Relaxed structures from a DFT study of H2S adsorbed on a free monolayer of WSe2

They can include metastable forms and reference structures, such as a clean host or a free molecule. Learned potentials proposed many of the starting structures, and made any amorphous part.

A slab (H2SSe32W16), relaxed in r2SCAN+rVV10 with the first atom held:
51
Lattice="13.1999 0 0 -6.5999 11.4314 0 0 0 20" pbc="T T F"
Se 1.65 0.953 5
Se 4.952 0.953 5
Se 8.251 0.953 5.002
Se 11.549 0.953 5
Se 0 3.812 5
Se 3.3 3.812 4.999
Se 6.601 3.811 5.001
Se 9.9 3.811 5.002
Se -1.65 6.669 5.001
Se 1.65 6.67 5.002
Se 4.95 6.669 5
Se 8.25 6.668 5.001
Se -3.3 9.527 5.003
Se 0 9.527 5.002
Se 3.3 9.527 5.002
Se 6.6 9.527 5
W -0.001 1.906 6.664
W 3.302 1.907 6.663
W 6.6 1.905 6.666
W 9.901 1.905 6.666
W -1.65 4.764 6.666
W 1.65 4.763 6.665
W 4.95 4.764 6.665
W 8.25 4.763 6.666
W -3.3 7.62 6.666
W 0 7.622 6.666
W 3.3 7.622 6.665
W 6.6 7.621 6.664
W -4.951 10.479 6.665
W -1.649 10.481 6.666
W 1.65 10.479 6.666
W 4.95 10.48 6.666
Se 1.651 0.957 8.325
Se 4.95 0.955 8.331
Se 8.25 0.953 8.331
Se 11.551 0.953 8.332
Se 0 3.811 8.33
Se 3.3 3.811 8.329
Se 6.6 3.811 8.33
Se 9.9 3.811 8.33
Se -1.65 6.668 8.331
Se 1.65 6.668 8.33
Se 4.95 6.669 8.329
Se 8.249 6.669 8.33
Se -3.299 9.526 8.329
Se 0 9.527 8.331
Se 3.301 9.527 8.331
Se 6.598 9.525 8.33
H -4.698 10.342 10.918
S -5.209 11.29 11.721
H -5.227 10.457 12.774

A slab (H2SSe32W16), relaxed in r2SCAN+rVV10 with the first atom held:
51
Lattice="13.1999 0 0 -6.5999 11.4314 0 0 0 20" pbc="T T F"
Se 1.65 0.953 5
Se 4.952 0.952 4.998
Se 8.251 0.953 4.999
Se 11.552 0.953 4.999
Se 0.001 3.809 4.998
Se 3.302 3.81 4.999
Se 6.601 3.81 5
Se 9.901 3.81 4.999
Se -1.649 6.667 4.998
Se 1.651 6.668 4.998
Se 4.952 6.668 5
Se 8.251 6.668 5
Se -3.299 9.525 4.998
Se 0.001 9.526 4.998
Se 3.301 9.526 4.998
Se 6.601 9.525 4.999
W 0 1.906 6.666
W 3.303 1.905 6.662
W 6.601 1.905 6.663
W 9.901 1.905 6.664
W -1.648 4.762 6.663
W 1.65 4.762 6.662
W 4.952 4.763 6.664
W 8.252 4.763 6.664
W -3.299 7.62 6.663
W 0.001 7.62 6.663
W 3.301 7.62 6.663
W 6.601 7.62 6.664
W -4.948 10.477 6.662
W -1.649 10.479 6.663
W 1.651 10.479 6.663
W 4.951 10.479 6.662
Se 1.653 0.951 8.325
Se 4.952 0.952 8.328
Se 8.251 0.952 8.328
Se 11.549 0.952 8.329
Se 0.001 3.812 8.329
Se 3.3 3.81 8.328
Se 6.602 3.81 8.329
Se 9.902 3.81 8.329
Se -1.649 6.668 8.328
Se 1.651 6.668 8.327
Se 4.951 6.668 8.328
Se 8.252 6.668 8.329
Se -3.298 9.526 8.328
Se 0.001 9.526 8.327
Se 3.301 9.526 8.327
Se 6.601 9.527 8.328
H 0.26 0.635 11.302
H 1.218 2.306 11.353
S 0.045 1.854 11.822

A slab (H2SSe32W16), relaxed in r2SCAN+rVV10 with the first atom held:
51
Lattice="13.1999 0 0 -6.5999 11.4314 0 0 0 20" pbc="T T F"
Se 1.65 0.953 5
Se 4.95 0.953 5
Se 8.25 0.953 5.001
Se 11.55 0.954 5.001
Se -0.001 3.811 5
Se 3.3 3.812 5.001
Se 6.6 3.812 5.003
Se 9.9 3.812 5.001
Se -1.65 6.669 5.001
Se 1.65 6.67 5
Se 4.95 6.67 4.998
Se 8.251 6.669 5
Se -3.3 9.527 5.001
Se 0 9.527 5.001
Se 3.3 9.527 5
Se 6.6 9.527 5
W 0 1.906 6.665
W 3.3 1.904 6.664
W 6.599 1.904 6.665
W 9.9 1.907 6.665
W -1.65 4.764 6.666
W 1.649 4.765 6.664
W 4.95 4.767 6.666
W 8.252 4.766 6.665
W -3.3 7.622 6.666
W 0 7.622 6.666
W 3.301 7.622 6.664
W 6.6 7.622 6.664
W -4.95 10.479 6.665
W -1.65 10.48 6.666
W 1.65 10.479 6.665
W 4.95 10.479 6.665
Se 1.65 0.953 8.33
Se 4.95 0.953 8.331
Se 8.25 0.953 8.33
Se 11.55 0.953 8.329
Se 0 3.811 8.33
Se 3.298 3.81 8.326
Se 6.601 3.811 8.327
Se 9.901 3.811 8.33
Se -1.65 6.669 8.331
Se 1.652 6.669 8.33
Se 4.95 6.673 8.33
Se 8.249 6.67 8.33
Se -3.3 9.527 8.33
Se 0 9.527 8.33
Se 3.301 9.527 8.33
Se 6.6 9.527 8.329
H 5.499 4.4 11.009
H 3.636 4.844 11.211
S 4.747 4.996 11.949

A slab (H2SSe32W16), relaxed in r2SCAN+rVV10 with the first atom held:
51
Lattice="13.1999 0 0 -6.5999 11.4314 0 0 0 20" pbc="T T F"
Se 1.65 0.953 5
Se 4.95 0.954 5
Se 8.25 0.954 5
Se 11.55 0.954 5.002
Se 0 3.811 4.997
Se 3.3 3.811 5
Se 6.599 3.812 5.001
Se 9.899 3.811 5
Se -1.65 6.67 4.999
Se 1.65 6.67 4.999
Se 4.95 6.669 5.001
Se 8.25 6.669 5.001
Se -3.3 9.527 4.999
Se 0 9.528 5
Se 3.3 9.527 5
Se 6.599 9.526 5
W 0.001 1.909 6.665
W 3.301 1.906 6.664
W 6.6 1.906 6.665
W 9.899 1.907 6.665
W -1.65 4.764 6.663
W 1.649 4.764 6.663
W 4.95 4.764 6.666
W 8.25 4.764 6.665
W -3.3 7.622 6.664
W 0 7.622 6.664
W 3.3 7.622 6.665
W 6.6 7.622 6.665
W -4.95 10.478 6.664
W -1.651 10.48 6.664
W 1.65 10.48 6.665
W 4.95 10.478 6.665
Se 1.652 0.952 8.327
Se 4.95 0.953 8.329
Se 8.249 0.954 8.33
Se 11.55 0.953 8.327
Se -0.001 3.815 8.328
Se 3.298 3.811 8.329
Se 6.6 3.812 8.33
Se 9.901 3.813 8.33
Se -1.65 6.669 8.329
Se 1.649 6.669 8.328
Se 4.95 6.669 8.33
Se 8.251 6.669 8.329
Se -3.3 9.527 8.329
Se 0 9.527 8.329
Se 3.3 9.527 8.329
Se 6.6 9.527 8.33
H -0.361 1.489 10.996
H 1.372 2.301 11.217
S 0.252 2.21 11.95
